Relaxed crystal structures

CsHgBr3 (Pm-3m), relaxed in r2SCAN+rVV10:
{"group": "Pm-3m", "cell": {"a": 5.55}, "sites": [["Cs", "1a", 0, 0, 0], ["Hg", "1b", 0.5, 0.5, 0.5], ["Br", "3c", 0, 0.5, 0.5]]}

CsHgF3 (Pm-3m), relaxed in r2SCAN+rVV10:
{"group": "Pm-3m", "cell": {"a": 4.557}, "sites": [["Cs", "1a", 0, 0, 0], ["Hg", "1b", 0.5, 0.5, 0.5], ["F", "3c", 0, 0.5, 0.5]]}

CsCaF3 (Pm-3m), relaxed in r2SCAN+rVV10:
{"group": "Pm-3m", "cell": {"a": 4.49}, "sites": [["Cs", "1a", 0, 0, 0], ["Ca", "1b", 0.5, 0.5, 0.5], ["F", "3c", 0, 0.5, 0.5]]}

Cs2HgO2 (I4/mmm), relaxed in r2SCAN+rVV10:
{"group": "I4/mmm", "cell": {"a": 4.35, "c": 14.485}, "sites": [["Hg", "2a", 0, 0, 0], ["O", "4e", 0, 0, 0.1355], ["Cs", "4e", 0, 0, 0.3356]]}

CsHg2 (Imma), relaxed in r2SCAN+rVV10:
{"group": "Imma", "cell": {"a": 5.577, "b": 8.553, "c": 9.037}, "sites": [["Cs", "4e", 0, 0.25, 0.5597], ["Hg", "8h", 0, 0.0709, 0.1661]]}

CsPt2Hg2 (I4/mmm), relaxed in r2SCAN+rVV10:
{"group": "I4/mmm", "cell": {"a": 4.757, "c": 11.001}, "sites": [["Cs", "2a", 0, 0, 0], ["Hg", "4d", 0, 0.5, 0.25], ["Pt", "4e", 0, 0, 0.3847]]}

CsAu2Hg2 (I4/mmm), relaxed in r2SCAN+rVV10:
{"group": "I4/mmm", "cell": {"a": 4.99, "c": 11.187}, "sites": [["Cs", "2a", 0, 0, 0], ["Hg", "4d", 0, 0.5, 0.25], ["Au", "4e", 0, 0, 0.379]]}

CsPtHg3 (Pm-3m), relaxed in r2SCAN+rVV10:
{"group": "Pm-3m", "cell": {"a": 5.324}, "sites": [["Cs", "1a", 0, 0, 0], ["Pt", "1b", 0.5, 0.5, 0.5], ["Hg", "3c", 0, 0.5, 0.5]]}

Cs2HgSiO4 (I-4), relaxed in r2SCAN+rVV10:
{"group": "I-4", "cell": {"a": 6.177, "c": 7.735}, "sites": [["Hg", "2a", 0, 0, 0], ["Si", "2c", 0, 0.5, 0.25], ["Cs", "2b", 0, 0, 0.5], ["Cs", "2d", 0, 0.5, 0.75], ["O", "8g", 0.1041, 0.3038, 0.1331]]}

Cs2HgSiO4 (C2), relaxed in r2SCAN+rVV10:
{"group": "C2", "cell": {"a": 8.411, "b": 7.692, "c": 6.128, "beta": 131.99}, "sites": [["Cs", "2a", 0, 0, 0], ["Cs", "2b", 0, 0.7603, 0.5], ["Hg", "2a", 0, 0.4681, 0], ["Si", "2b", 0, 0.2725, 0.5], ["O", "4c", 0.1052, 0.4055, 0.4088], ["O", "4c", 0.1955, 0.1637, 0.7873]]}

CsHgPO4 (C2), relaxed in r2SCAN+rVV10:
{"group": "C2", "cell": {"a": 8.363, "b": 7.342, "c": 5.683, "beta": 130.1}, "sites": [["Cs", "2b", 0, 0.7603, 0.5], ["Hg", "2a", 0, 0.4126, 0], ["P", "2b", 0, 0.2503, 0.5], ["O", "4c", 0.1198, 0.3857, 0.4392], ["O", "4c", 0.1644, 0.144, 0.7896]]}

CsHg(PO4)Xe (C2), relaxed in r2SCAN+rVV10:
{"group": "C2", "cell": {"a": 6.914, "b": 10.279, "c": 5.605, "beta": 110.73}, "sites": [["Xe", "2a", 0, 0, 0], ["Cs", "2b", 0, 0.702, 0.5], ["Hg", "2a", 0, 0.4095, 0], ["P", "2b", 0, 0.3162, 0.5], ["O", "4c", 0.1264, 0.4128, 0.3819], ["O", "4c", 0.1552, 0.2437, 0.7173]]}

Cs2HgF4 (I4/mmm), relaxed in r2SCAN+rVV10:
{"group": "I4/mmm", "cell": {"a": 4.596, "c": 14.428}, "sites": [["Hg", "2a", 0, 0, 0], ["F", "4c", 0, 0.5, 0], ["F", "4e", 0, 0, 0.1558], ["Cs", "4e", 0, 0, 0.3562]]}

CsHgBO3 (P-6), relaxed in r2SCAN+rVV10:
{"group": "P-6", "cell": {"a": 5.445, "c": 4.485}, "sites": [["Cs", "1a", 0, 0, 0], ["Hg", "1d", "1/3", "2/3", 0.5], ["B", "1f", "2/3", "1/3", 0.5], ["O", "3k", 0.9074, 0.5967, 0.5]]}

Cs2HgGeO4 (C2), relaxed in r2SCAN+rVV10:
{"group": "C2", "cell": {"a": 8.539, "b": 7.813, "c": 6.193, "beta": 131.5}, "sites": [["Cs", "2a", 0, 0, 0], ["Cs", "2b", 0, 0.7654, 0.5], ["Hg", "2a", 0, 0.4651, 0], ["Ge", "2b", 0, 0.2788, 0.5], ["O", "4c", 0.1159, 0.4233, 0.411], ["O", "4c", 0.2037, 0.1697, 0.8114]]}

CsPt2Hg3 (P6/mmm), relaxed in r2SCAN+rVV10:
{"group": "P6/mmm", "cell": {"a": 6.732, "c": 3.829}, "sites": [["Cs", "1a", 0, 0, 0], ["Pt", "2c", "1/3", "2/3", 0], ["Hg", "3g", 0.5, 0, 0.5]]}

CsPd2Hg3 (P6/mmm), relaxed in r2SCAN+rVV10:
{"group": "P6/mmm", "cell": {"a": 6.731, "c": 3.845}, "sites": [["Cs", "1a", 0, 0, 0], ["Pd", "2c", "1/3", "2/3", 0], ["Hg", "3g", 0.5, 0, 0.5]]}

CsPd2Hg3 (P6/mmm), relaxed in PBEsol:
{"group": "P6/mmm", "cell": {"a": 6.671, "c": 3.854}, "sites": [["Cs", "1a", 0, 0, 0], ["Pd", "2c", "1/3", "2/3", 0], ["Hg", "3g", 0.5, 0, 0.5]]}
